Relaxed crystal structures

Sc2CBr2 (R-3m), relaxed in rev-vdW-DF2:
{"group": "R-3m", "cell": {"a": 3.497, "c": 28.025}, "sites": [["Sc", "6c", 0, 0, 0.3765], ["C", "3a", 0, 0, 0], ["Br", "6c", 0, 0, 0.2249]]}

Sn2SeBr2 (R-3m), relaxed in rev-vdW-DF2:
{"group": "R-3m", "cell": {"a": 4.286, "c": 29.539}, "sites": [["Sn", "6c", 0, 0, 0.3927], ["Se", "3a", 0, 0, 0], ["Br", "6c", 0, 0, 0.2163]]}

Y2CI2 (R-3m), relaxed in rev-vdW-DF2:
{"group": "R-3m", "cell": {"a": 3.845, "c": 31.24}, "sites": [["Y", "6c", 0, 0, 0.3752], ["C", "3a", 0, 0, 0], ["I", "6c", 0, 0, 0.2224]]}
